Relaxed crystal structures

TiCr2 (P63/mmc), relaxed in r2SCAN:
{"group": "P6_3/mmc", "cell": {"a": 4.836, "c": 15.685}, "sites": [["Ti", "4e", 0, 0, 0.0947], ["Ti", "4f", "1/3", "2/3", 0.1564], ["Cr", "4f", "1/3", "2/3", 0.6235], ["Cr", "6g", 0.5, 0, 0], ["Cr", "6h", 0.8365, 0.673, 0.25]]}

TiCr2 (I4/mmm), relaxed in r2SCAN:
{"group": "I4/mmm", "cell": {"a": 2.985, "c": 9.551}, "sites": [["Ti", "2a", 0, 0, 0], ["Cr", "4e", 0, 0, 0.3217]]}

TiCr2 (R-3m), relaxed in r2SCAN:
{"group": "R-3m", "cell": {"a": 4.842, "c": 35.227}, "sites": [["Ti", "6c", 0, 0, 0.0421], ["Ti", "6c", 0, 0, 0.1801], ["Ti", "6c", 0, 0, 0.2639], ["Cr", "3b", 0, 0, 0.5], ["Cr", "6c", 0, 0, 0.3882], ["Cr", "9e", 0.5, 0, 0], ["Cr", "18h", 0.5032, 0.4968, 0.2222]]}

TiCr2 (P6/mmm), relaxed in r2SCAN:
{"group": "P6/mmm", "cell": {"a": 4.608, "c": 2.542}, "sites": [["Ti", "1a", 0, 0, 0], ["Cr", "2d", "1/3", "2/3", 0.5]]}

TiCr2 (P6/mmm), no spin, relaxed in r2SCAN:
{"group": "P6/mmm", "cell": {"a": 4.418, "c": 2.314}, "sites": [["Ti", "1a", 0, 0, 0], ["Cr", "2d", "1/3", "2/3", 0.5]]}
